Relaxed structures from a DFT study of Ti at the Σ5 (001) twist grain boundary in fcc Rh

They can include metastable forms and reference structures, such as a clean host or a free molecule. Learned potentials proposed many of the starting structures, and made any amorphous part.

A periodic cell (Rh149Ti), relaxed in r2SCAN with the first 20 atoms held:
150
Lattice="6.0093 6.0093 0 -6.0093 6.0093 0 -1.7949 2.9904 29.013" pbc="T T T"
Rh 1.199 3.612 0.053
Rh 1.199 9.621 0.053
Rh -1.803 6.61 1.849
Rh 4.206 6.611 1.849
Rh 0.623 1.818 2.097
Rh -0.586 4.186 2.097
Rh -4.228 5.393 2.096
Rh 1.781 5.392 2.096
Rh 0.623 7.827 2.097
Rh -3.02 9.035 2.098
Rh 2.989 9.035 2.098
Rh -0.586 10.195 2.097
Rh -1.814 4.178 28.816
Rh -4.18 5.386 28.814
Rh -3.021 7.82 28.818
Rh 2.988 7.82 28.818
Rh -5.389 9.029 28.817
Rh 0.62 9.029 28.817
Rh -1.814 10.187 28.816
Rh -4.18 11.394 28.814
Rh -1.208 2.391 3.913
Rh -2.402 4.822 3.916
Rh 3.608 4.822 3.917
Rh -0.014 6.012 3.916
Rh -3.596 7.207 3.916
Rh 2.413 7.206 3.916
Rh -1.207 8.401 3.913
Rh -0.014 12.022 3.916
Rh 1.202 3.607 3.953
Rh 1.202 9.616 3.953
Rh 0.596 1.796 5.827
Rh -0.612 4.208 5.826
Rh -4.207 5.417 5.831
Rh 1.802 5.417 5.833
Rh -1.805 6.609 5.827
Rh 4.204 6.61 5.829
Rh 0.597 7.806 5.827
Rh -3 9.012 5.828
Rh 3.009 9.013 5.827
Rh -0.611 10.219 5.827
Rh -1.2 2.405 7.725
Rh 1.192 3.607 7.73
Rh -2.417 4.804 7.727
Rh -0.006 6.007 7.73
Rh -3.603 7.218 7.727
Rh 2.405 7.218 7.73
Rh -1.199 8.414 7.724
Rh 1.191 9.616 7.731
Rh -2.414 10.813 7.728
Rh -0.004 12.02 7.729
Rh -0.606 4.217 9.628
Rh -4.212 5.411 9.63
Rh 1.797 5.411 9.629
Rh -1.813 6.604 9.623
Rh 4.2 6.606 9.628
Rh -5.406 7.811 9.629
Rh 0.6 7.812 9.628
Rh -3.02 9.016 9.627
Rh 2.992 9.019 9.63
Rh -0.605 10.227 9.63
Rh -1.203 2.421 11.499
Rh 1.194 3.621 11.546
Rh -2.424 4.813 11.549
Rh -0.003 6.011 11.536
Rh -3.615 7.201 11.543
Rh 2.393 7.195 11.54
Rh -1.21 8.416 11.5
Rh 1.2 9.624 11.543
Rh -2.422 10.825 11.537
Rh 0.018 12.018 11.538
Rh -0.634 4.188 13.371
Rh -1.788 6.635 13.366
Rh 4.208 6.61 13.375
Rh -5.428 7.839 13.365
Rh 0.572 7.833 13.357
Rh -2.993 9.002 13.352
Rh 3.01 8.983 13.357
Rh -0.635 10.205 13.358
Rh -4.214 5.405 13.598
Rh 1.802 5.416 13.604
Rh -1.201 2.372 15.423
Rh -1.236 8.446 15.416
Rh -4.797 7.159 15.649
Rh 1.247 7.179 15.642
Rh -3.636 9.625 15.649
Ti -2.41 11.978 15.592
Rh 0.041 4.847 15.651
Rh -2.409 5.976 15.659
Rh 2.42 9.601 15.66
Rh 0.039 10.826 15.653
Rh -1.784 4.178 17.473
Rh -4.197 5.388 17.516
Rh 1.827 5.408 17.508
Rh -0.589 6.623 17.471
Rh -2.987 7.811 17.466
Rh 3.041 7.791 17.458
Rh -5.414 9.001 17.474
Rh 0.602 9.002 17.469
Rh -1.798 10.202 17.46
Rh -0.607 12.615 17.462
Rh -1.192 2.39 19.386
Rh -0.013 4.789 19.396
Rh -2.382 6.003 19.386
Rh -4.781 7.215 19.397
Rh 1.217 7.209 19.383
Rh -1.18 8.386 19.399
Rh -3.59 9.601 19.379
Rh 2.406 9.618 19.407
Rh -0.005 10.809 19.382
Rh -2.384 12.013 19.381
Rh -1.793 4.199 21.285
Rh -4.197 5.398 21.287
Rh 1.814 5.4 21.283
Rh -0.585 6.605 21.288
Rh -2.998 7.798 21.285
Rh 3.014 7.798 21.281
Rh -5.399 9.011 21.285
Rh 0.609 9.011 21.287
Rh -1.798 10.207 21.281
Rh -0.587 12.611 21.285
Rh 0.015 4.802 23.186
Rh -2.394 5.996 23.191
Rh -4.8 7.205 23.185
Rh 1.209 7.21 23.187
Rh -7.207 8.405 23.182
Rh -1.203 8.406 23.182
Rh -3.599 9.606 23.184
Rh 2.415 9.605 23.184
Rh 0.013 10.808 23.187
Rh -2.395 12.005 23.186
Rh -1.786 4.201 25.086
Rh -4.201 5.407 25.086
Rh -0.596 6.604 25.084
Rh -2.998 7.797 25.084
Rh 3.015 7.797 25.082
Rh -5.41 9.004 25.089
Rh 0.6 9.004 25.089
Rh -1.789 10.209 25.084
Rh -4.203 11.419 25.084
Rh -0.594 12.611 25.081
Rh 0.002 4.814 26.999
Rh -2.386 6.006 26.999
Rh -4.815 7.199 26.998
Rh 1.195 7.2 26.998
Rh -7.202 8.391 27
Rh -1.194 8.393 26.999
Rh -3.6 9.608 26.961
Rh 2.411 9.607 26.96
Rh 0.002 10.823 26.999
Rh -2.386 12.015 26.997

A periodic cell (Rh149Ti), relaxed in r2SCAN with the first 20 atoms held:
150
Lattice="6.0093 6.0093 0 -6.0093 6.0093 0 -1.7949 2.9904 29.013" pbc="T T T"
Rh 1.199 3.612 0.053
Rh 1.199 9.621 0.053
Rh -1.803 6.61 1.849
Rh 4.206 6.611 1.849
Rh 0.623 1.818 2.097
Rh -0.586 4.186 2.097
Rh -4.228 5.393 2.096
Rh 1.781 5.392 2.096
Rh 0.623 7.827 2.097
Rh -3.02 9.035 2.098
Rh 2.989 9.035 2.098
Rh -0.586 10.195 2.097
Rh -1.814 4.178 28.816
Rh -4.18 5.386 28.814
Rh -3.021 7.82 28.818
Rh 2.988 7.82 28.818
Rh -5.389 9.029 28.817
Rh 0.62 9.029 28.817
Rh -1.814 10.187 28.816
Rh -4.18 11.394 28.814
Rh -1.204 2.39 3.913
Rh -2.398 4.821 3.916
Rh 3.611 4.821 3.916
Rh -0.01 6.011 3.916
Rh -3.592 7.205 3.915
Rh 2.417 7.205 3.916
Rh -1.203 8.4 3.913
Rh -0.01 12.021 3.916
Rh 1.205 3.605 3.954
Rh 1.206 9.615 3.953
Rh 0.605 1.794 5.827
Rh -0.603 4.206 5.827
Rh -4.199 5.414 5.832
Rh 1.811 5.414 5.832
Rh -1.797 6.607 5.828
Rh 4.212 6.608 5.828
Rh 0.605 7.803 5.827
Rh -2.992 9.01 5.826
Rh 3.017 9.01 5.827
Rh -0.603 10.217 5.827
Rh -1.188 2.401 7.725
Rh 1.204 3.603 7.73
Rh -2.403 4.8 7.727
Rh 0.008 6.006 7.728
Rh -3.592 7.214 7.728
Rh 2.417 7.215 7.729
Rh -1.188 8.41 7.725
Rh 1.203 9.613 7.731
Rh -2.402 10.809 7.727
Rh 0.007 12.016 7.728
Rh -0.59 4.212 9.629
Rh -4.198 5.406 9.628
Rh 1.813 5.405 9.628
Rh -1.795 6.6 9.623
Rh 4.214 6.6 9.624
Rh -5.391 7.808 9.628
Rh 0.62 7.806 9.629
Rh -3.002 9.013 9.63
Rh 3.008 9.014 9.629
Rh -0.59 10.219 9.629
Rh -1.189 2.401 11.503
Rh 1.217 3.616 11.544
Rh -2.401 4.808 11.539
Rh 0.027 6.004 11.54
Rh -3.597 7.195 11.538
Rh 2.416 7.193 11.541
Rh -1.188 8.406 11.503
Rh 1.219 9.622 11.545
Rh -2.403 10.816 11.541
Rh 0.026 12.01 11.538
Rh -0.609 4.187 13.362
Rh -1.771 6.617 13.358
Rh 4.253 6.612 13.353
Rh -5.409 7.834 13.359
Rh 0.601 7.83 13.358
Rh -2.972 8.987 13.357
Rh 3.036 8.985 13.362
Rh -0.606 10.193 13.359
Rh -4.179 5.407 13.579
Rh 1.817 5.409 13.602
Rh -1.194 2.397 15.408
Rh -1.212 8.395 15.422
Rh -3.658 9.634 15.638
Rh -0.005 4.841 15.661
Rh -2.442 5.975 15.652
Rh -4.796 7.183 15.653
Rh 1.206 7.193 15.661
Rh 2.374 9.613 15.653
Rh 0.009 10.834 15.656
Rh -2.44 12.015 15.657
Ti -1.826 10.183 17.399
Rh -1.811 4.188 17.474
Rh -4.24 5.377 17.509
Rh 1.808 5.4 17.511
Rh -0.636 6.645 17.472
Rh -2.999 7.831 17.462
Rh 3.031 7.792 17.474
Rh -5.411 9.025 17.472
Rh 0.559 9.016 17.469
Rh -0.617 12.608 17.471
Rh -1.204 2.396 19.39
Rh -0.018 4.808 19.386
Rh -2.41 6.01 19.382
Rh -4.813 7.216 19.386
Rh 1.192 7.213 19.385
Rh -1.215 8.419 19.381
Rh -3.599 9.612 19.378
Rh 2.394 9.595 19.387
Rh -0.026 10.808 19.387
Rh -2.397 12.006 19.379
Rh -1.813 4.203 21.283
Rh -4.198 5.413 21.298
Rh 1.802 5.402 21.282
Rh -0.593 6.592 21.298
Rh -3.008 7.804 21.281
Rh 2.99 7.817 21.296
Rh -5.428 9.006 21.293
Rh 0.591 9.015 21.281
Rh -1.812 10.211 21.277
Rh -0.603 12.614 21.286
Rh 0.001 4.805 23.187
Rh -2.41 5.997 23.188
Rh -4.811 7.212 23.19
Rh 1.198 7.212 23.188
Rh -7.217 8.409 23.185
Rh -1.212 8.407 23.179
Rh -3.609 9.61 23.18
Rh 2.402 9.606 23.185
Rh 0.003 10.811 23.184
Rh -2.406 12.008 23.184
Rh -1.795 4.203 25.088
Rh -4.211 5.408 25.085
Rh -0.605 6.606 25.082
Rh -3.004 7.799 25.084
Rh 3.008 7.798 25.083
Rh -5.417 9.008 25.085
Rh 0.592 9.004 25.085
Rh -1.795 10.211 25.085
Rh -4.21 11.421 25.084
Rh -0.602 12.613 25.083
Rh -0.003 4.816 27
Rh -2.391 6.006 26.997
Rh -4.82 7.201 27.002
Rh 1.191 7.201 27.001
Rh -7.204 8.394 27
Rh -1.198 8.393 26.998
Rh -3.605 9.609 26.96
Rh 2.407 9.606 26.961
Rh -0.001 10.822 26.998
Rh -2.388 12.017 26.997

A periodic cell (Rh149Ti), relaxed in r2SCAN with the first 20 atoms held:
150
Lattice="6.0093 6.0093 0 -6.0093 6.0093 0 -1.7949 2.9904 29.013" pbc="T T T"
Rh 1.199 3.612 0.053
Rh 1.199 9.621 0.053
Rh -1.803 6.61 1.849
Rh 4.206 6.611 1.849
Rh 0.623 1.818 2.097
Rh -0.586 4.186 2.097
Rh -4.228 5.393 2.096
Rh 1.781 5.392 2.096
Rh 0.623 7.827 2.097
Rh -3.02 9.035 2.098
Rh 2.989 9.035 2.098
Rh -0.586 10.195 2.097
Rh -1.814 4.178 28.816
Rh -4.18 5.386 28.814
Rh -3.021 7.82 28.818
Rh 2.988 7.82 28.818
Rh -5.389 9.029 28.817
Rh 0.62 9.029 28.817
Rh -1.814 10.187 28.816
Rh -4.18 11.394 28.814
Rh -1.208 2.388 3.914
Rh -2.399 4.819 3.913
Rh 3.61 4.82 3.916
Rh -0.01 6.008 3.916
Rh -3.591 7.204 3.916
Rh 2.415 7.203 3.916
Rh -1.205 8.399 3.914
Rh -0.012 12.02 3.917
Rh 1.204 3.604 3.954
Rh 1.204 9.616 3.954
Rh 0.602 1.792 5.824
Rh -0.608 4.201 5.827
Rh -4.2 5.414 5.831
Rh 1.807 5.411 5.837
Rh -1.798 6.604 5.828
Rh 4.209 6.604 5.832
Rh 0.601 7.8 5.826
Rh -2.994 9.007 5.831
Rh 3.011 9.008 5.826
Rh -0.606 10.213 5.831
Rh -1.183 2.41 7.714
Rh 1.201 3.601 7.735
Rh -2.407 4.796 7.728
Rh -0.012 6.011 7.719
Rh -3.606 7.198 7.72
Rh 2.414 7.207 7.731
Rh -1.195 8.41 7.73
Rh 1.216 9.599 7.718
Rh -2.407 10.806 7.735
Rh 0.001 12.009 7.731
Rh -0.594 4.199 9.633
Rh -4.206 5.405 9.628
Rh 1.818 5.393 9.636
Rh -1.795 6.594 9.623
Rh 4.205 6.586 9.623
Rh -5.396 7.806 9.633
Rh 0.613 7.801 9.631
Rh -3.001 9.02 9.639
Rh 2.993 9.004 9.628
Rh -0.607 10.222 9.636
Rh -1.226 2.368 11.504
Rh -2.41 4.801 11.539
Rh 0.041 5.977 11.541
Rh -3.585 7.206 11.542
Rh 2.414 7.167 11.545
Rh -1.202 8.417 11.502
Rh 1.191 9.64 11.542
Rh -0.004 12.003 11.542
Rh 1.228 3.612 11.553
Ti -2.426 10.795 11.611
Rh -0.626 4.167 13.362
Rh -1.762 6.605 13.357
Rh 4.231 6.619 13.361
Rh -5.428 7.825 13.359
Rh 0.591 7.818 13.352
Rh -2.977 8.963 13.375
Rh 3.013 8.986 13.359
Rh -0.598 10.181 13.357
Rh -4.204 5.415 13.604
Rh 1.792 5.397 13.591
Rh -1.202 2.425 15.433
Rh -1.198 8.42 15.41
Rh 0.009 4.835 15.66
Rh -2.421 5.994 15.654
Rh -4.784 7.204 15.652
Rh 1.221 7.203 15.654
Rh -3.632 9.64 15.654
Rh 2.374 9.638 15.65
Rh 0.003 10.857 15.663
Rh -2.425 12.006 15.656
Rh -1.803 4.2 17.473
Rh -4.207 5.415 17.51
Rh 1.799 5.417 17.51
Rh -0.605 6.631 17.473
Rh -2.992 7.821 17.472
Rh 3.014 7.823 17.471
Rh -5.421 9.015 17.476
Rh 0.587 9.019 17.473
Rh -1.804 10.207 17.471
Rh -0.608 12.64 17.473
Rh -1.201 2.406 19.388
Rh -0.01 4.81 19.388
Rh -2.396 6.015 19.386
Rh -4.81 7.222 19.388
Rh 1.199 7.223 19.388
Rh -1.202 8.417 19.389
Rh -3.605 9.611 19.386
Rh 2.406 9.612 19.387
Rh -0.009 10.819 19.385
Rh -2.398 12.025 19.386
Rh -1.808 4.208 21.285
Rh -4.206 5.41 21.287
Rh 1.803 5.411 21.287
Rh -0.596 6.612 21.289
Rh -3.005 7.808 21.286
Rh 3.006 7.807 21.284
Rh -5.41 9.021 21.285
Rh 0.6 9.02 21.284
Rh -1.808 10.218 21.284
Rh -0.594 12.621 21.289
Rh 0.006 4.807 23.187
Rh -2.402 6.004 23.188
Rh -4.807 7.217 23.188
Rh 1.203 7.217 23.187
Rh -7.216 8.412 23.183
Rh -1.207 8.412 23.183
Rh -3.605 9.614 23.184
Rh 2.405 9.613 23.184
Rh 0.007 10.816 23.187
Rh -2.401 12.013 23.187
Rh -1.792 4.205 25.085
Rh -4.207 5.413 25.085
Rh -0.6 6.608 25.083
Rh -3.001 7.802 25.083
Rh 3.009 7.803 25.084
Rh -5.414 9.009 25.086
Rh 0.595 9.009 25.085
Rh -1.791 10.215 25.085
Rh -4.206 11.423 25.085
Rh -0.6 12.618 25.083
Rh 0 4.816 26.999
Rh -2.388 6.009 26.997
Rh -4.817 7.202 26.998
Rh 1.193 7.202 26.999
Rh -7.204 8.395 27
Rh -1.195 8.395 26.999
Rh -3.602 9.609 26.96
Rh 2.407 9.61 26.96
Rh 0 10.826 26.999
Rh -2.388 12.018 26.997

A slab (Rh149Ti), relaxed in r2SCAN with the first 20 atoms held:
150
Lattice="6.0093 6.0093 0 -6.0093 6.0093 0 0 0 39.71" pbc="T T F"
Rh 0.605 3.029 19.661
Rh -1.831 4.188 19.656
Rh 4.178 4.187 19.656
Rh -4.195 5.39 19.652
Rh 1.814 5.39 19.652
Rh -3.036 7.826 19.664
Rh 2.973 7.825 19.664
Rh 0.605 9.038 19.661
Rh -0.605 6.606 19.913
Rh 5.404 6.606 19.913
Rh -3.582 3.59 21.702
Rh 2.427 3.589 21.702
Rh -1.147 4.804 21.945
Rh -2.357 7.175 21.948
Rh 3.652 7.175 21.948
Rh -1.147 10.813 21.945
Rh 0.012 2.368 21.956
Rh -4.791 6.016 21.954
Rh 1.218 6.016 21.954
Rh 0.012 8.377 21.956
Rh 1.193 1.203 6.49
Rh -1.21 2.404 6.49
Rh 2.395 3.607 6.49
Rh -0.009 4.808 6.49
Rh -2.412 6.01 6.49
Rh 3.598 6.01 6.49
Rh 1.193 7.212 6.49
Rh -1.21 8.414 6.49
Rh 2.395 9.616 6.49
Rh -0.008 10.818 6.49
Rh 0.593 3.005 8.311
Rh -1.812 4.208 8.311
Rh 4.198 4.208 8.311
Rh -4.215 5.409 8.311
Rh 1.794 5.409 8.311
Rh -0.61 6.611 8.311
Rh 5.4 6.611 8.311
Rh -3.013 7.813 8.311
Rh 2.996 7.813 8.311
Rh 0.593 9.014 8.311
Rh 1.193 1.201 10.218
Rh -1.21 2.405 10.218
Rh 2.395 3.606 10.216
Rh -0.01 4.808 10.218
Rh -2.412 6.011 10.218
Rh 3.598 6.011 10.218
Rh 1.193 7.211 10.218
Rh -1.21 8.414 10.218
Rh 2.395 9.616 10.216
Rh -0.01 10.817 10.218
Rh 0.591 3.005 12.126
Rh -1.811 4.207 12.126
Rh 4.198 4.207 12.126
Rh -4.216 5.41 12.126
Rh 1.794 5.41 12.126
Rh -0.61 6.611 12.13
Rh 5.399 6.611 12.131
Rh -3.013 7.812 12.126
Rh 2.996 7.812 12.126
Rh 0.591 9.014 12.126
Rh 1.193 1.208 14.024
Rh -1.217 2.404 14.025
Rh 2.394 3.606 14.022
Rh -0.003 4.808 14.025
Rh -2.413 6.003 14.025
Rh 3.596 6.003 14.025
Rh 1.193 7.218 14.024
Rh -1.217 8.413 14.025
Rh 2.394 9.615 14.021
Rh -0.003 10.818 14.025
Rh 0.583 3.002 15.923
Rh -1.804 4.208 15.922
Rh 4.205 4.208 15.922
Rh -4.218 5.417 15.924
Rh 1.792 5.417 15.924
Rh -0.611 6.611 15.922
Rh 5.398 6.611 15.922
Rh -3.012 7.805 15.924
Rh 2.997 7.805 15.924
Rh 0.583 9.011 15.923
Rh 1.179 1.198 17.842
Rh -1.208 2.391 17.84
Rh 2.393 3.604 17.8
Rh -0.014 4.82 17.837
Rh -2.4 6.014 17.839
Rh 3.61 6.014 17.839
Rh 1.18 7.207 17.842
Rh -1.208 8.401 17.84
Rh 2.393 9.613 17.8
Rh -0.014 10.829 17.837
Rh -0.571 0.582 23.808
Rh -1.783 2.992 23.772
Rh 0.644 4.186 23.772
Rh -2.977 5.379 23.77
Rh 3.032 5.382 23.771
Rh -0.571 6.592 23.809
Rh -4.171 7.806 23.775
Rh 1.837 7.809 23.774
Rh -1.785 9.001 23.771
Rh 0.641 10.195 23.773
Rh 0.034 2.394 25.686
Rh -3.575 3.589 25.683
Rh 2.435 3.589 25.684
Rh -1.174 4.783 25.688
Rh -4.771 5.987 25.686
Rh 1.24 5.99 25.688
Rh -2.38 7.196 25.688
Rh 3.63 7.199 25.686
Rh 0.031 8.404 25.688
Rh -1.177 10.793 25.686
Rh -0.571 0.584 27.588
Rh -1.781 2.97 27.571
Rh 0.63 4.199 27.585
Rh -2.966 5.393 27.585
Rh 3.052 5.385 27.571
Rh -0.571 6.594 27.589
Rh -4.195 7.803 27.571
Rh 1.823 7.795 27.585
Rh -1.772 8.988 27.585
Rh 0.639 10.217 27.572
Rh 0.037 2.39 29.493
Rh -3.576 3.589 29.49
Rh 2.433 3.589 29.49
Rh -1.167 4.803 29.498
Rh -4.775 5.985 29.493
Rh 1.221 5.998 29.499
Rh -2.363 7.189 29.499
Rh 3.632 7.202 29.493
Rh 0.024 8.385 29.498
Rh -1.18 10.798 29.493
Rh -0.571 0.584 31.391
Rh -1.746 3.014 31.396
Rh 0.63 4.202 31.391
Rh -2.964 5.392 31.393
Rh 3.009 5.419 31.397
Rh -4.152 7.769 31.397
Rh 1.821 7.796 31.393
Rh -1.773 8.986 31.391
Rh 0.603 10.174 31.396
Ti -0.571 6.594 31.484
Rh 0.057 2.379 33.209
Rh -3.576 3.589 33.211
Rh 2.433 3.589 33.21
Rh -1.16 4.803 33.228
Rh -4.788 5.965 33.208
Rh 1.218 6.005 33.229
Rh -2.361 7.182 33.23
Rh 3.645 7.222 33.208
Rh 0.017 8.384 33.228
Rh -1.2 10.809 33.209

A slab (Rh149Ti), relaxed in r2SCAN with the first 20 atoms held:
150
Lattice="6.0093 6.0093 0 -6.0093 6.0093 0 0 0 39.71" pbc="T T F"
Rh 0.605 3.029 19.661
Rh -1.831 4.188 19.656
Rh 4.178 4.187 19.656
Rh -4.195 5.39 19.652
Rh 1.814 5.39 19.652
Rh -3.036 7.826 19.664
Rh 2.973 7.825 19.664
Rh 0.605 9.038 19.661
Rh -0.605 6.606 19.913
Rh 5.404 6.606 19.913
Rh -3.582 3.59 21.702
Rh 2.427 3.589 21.702
Rh -1.147 4.804 21.945
Rh -2.357 7.175 21.948
Rh 3.652 7.175 21.948
Rh -1.147 10.813 21.945
Rh 0.012 2.368 21.956
Rh -4.791 6.016 21.954
Rh 1.218 6.016 21.954
Rh 0.012 8.377 21.956
Rh 1.191 1.201 6.489
Rh -1.212 2.403 6.489
Rh 2.393 3.605 6.489
Rh -0.01 4.807 6.489
Rh -2.414 6.009 6.489
Rh 3.596 6.009 6.489
Rh 1.191 7.21 6.489
Rh -1.212 8.412 6.489
Rh 2.393 9.614 6.489
Rh -0.01 10.816 6.489
Rh 0.591 3.004 8.31
Rh -1.814 4.206 8.31
Rh 4.196 4.206 8.31
Rh -4.217 5.408 8.31
Rh 1.792 5.408 8.31
Rh -0.611 6.61 8.31
Rh 5.398 6.61 8.31
Rh -3.015 7.812 8.31
Rh 2.994 7.812 8.31
Rh 0.591 9.013 8.31
Rh 1.191 1.2 10.217
Rh -1.211 2.403 10.217
Rh 2.393 3.605 10.216
Rh -0.011 4.807 10.217
Rh -2.414 6.01 10.217
Rh 3.596 6.01 10.217
Rh 1.191 7.209 10.217
Rh -1.212 8.412 10.217
Rh 2.393 9.614 10.216
Rh -0.011 10.816 10.217
Rh 0.59 3.004 12.125
Rh -1.812 4.206 12.125
Rh 4.197 4.206 12.125
Rh -4.217 5.409 12.125
Rh 1.792 5.409 12.125
Rh -0.611 6.61 12.13
Rh 5.398 6.61 12.13
Rh -3.015 7.811 12.125
Rh 2.994 7.811 12.125
Rh 0.59 9.013 12.125
Rh 1.192 1.207 14.024
Rh -1.218 2.403 14.024
Rh 2.393 3.605 14.021
Rh -0.005 4.807 14.024
Rh -2.414 6.002 14.024
Rh 3.595 6.002 14.024
Rh 1.192 7.217 14.024
Rh -1.218 8.412 14.024
Rh 2.393 9.614 14.021
Rh -0.004 10.817 14.024
Rh 0.582 3.001 15.923
Rh -1.805 4.207 15.922
Rh 4.204 4.207 15.922
Rh -4.219 5.416 15.924
Rh 1.791 5.416 15.924
Rh -0.612 6.61 15.922
Rh 5.398 6.61 15.922
Rh -3.013 7.804 15.923
Rh 2.997 7.804 15.923
Rh 0.582 9.011 15.923
Rh 1.179 1.198 17.841
Rh -1.208 2.391 17.84
Rh 2.393 3.603 17.8
Rh -0.014 4.819 17.837
Rh -2.4 6.013 17.838
Rh 3.609 6.013 17.838
Rh 1.179 7.207 17.841
Rh -1.208 8.4 17.839
Rh 2.392 9.613 17.8
Rh -0.015 10.829 17.837
Rh -0.57 0.584 23.809
Rh -1.785 2.992 23.769
Rh 0.646 4.186 23.772
Rh -2.978 5.378 23.77
Rh 3.033 5.381 23.771
Rh -0.571 6.591 23.81
Rh -4.169 7.808 23.773
Rh 1.837 7.809 23.775
Rh -1.785 9.001 23.769
Rh 0.642 10.196 23.771
Rh 0.035 2.396 25.686
Rh -3.577 3.588 25.687
Rh 2.437 3.59 25.686
Rh -1.172 4.781 25.685
Rh -4.769 5.99 25.681
Rh 1.241 5.99 25.686
Rh -2.379 7.193 25.687
Rh 3.629 7.198 25.685
Rh 0.03 8.403 25.685
Rh -1.174 10.796 25.687
Rh -0.569 0.585 27.583
Rh -1.772 2.982 27.58
Rh 0.634 4.195 27.588
Rh -2.969 5.391 27.581
Rh 3.041 5.394 27.588
Rh -0.57 6.592 27.591
Rh -4.18 7.794 27.58
Rh 1.826 7.796 27.588
Rh -1.772 8.992 27.58
Rh 0.632 10.206 27.58
Rh 0.02 2.369 29.476
Rh -3.564 3.606 29.472
Rh 2.431 3.592 29.49
Rh -1.168 4.793 29.494
Rh -4.776 5.993 29.497
Rh 1.234 5.992 29.499
Rh -2.392 7.205 29.476
Rh 3.633 7.191 29.495
Rh 0.034 8.394 29.495
Rh -1.153 10.789 29.476
Rh -0.573 0.597 31.395
Rh -1.772 2.989 31.388
Rh 0.645 4.209 31.42
Rh -2.972 5.38 31.393
Rh 3.014 5.405 31.423
Rh -0.55 6.581 31.423
Rh -4.162 7.799 31.394
Rh 1.821 7.774 31.421
Rh -1.772 8.999 31.386
Rh 0.62 10.194 31.393
Rh 0.052 2.405 33.224
Rh 2.438 3.597 33.233
Rh -1.164 4.787 33.232
Rh -4.777 5.992 33.199
Ti 1.23 5.992 33.233
Rh -2.355 7.174 33.224
Rh 3.631 7.2 33.232
Rh 0.027 8.389 33.233
Rh 2.414 9.581 33.224
Rh -1.187 10.82 33.224
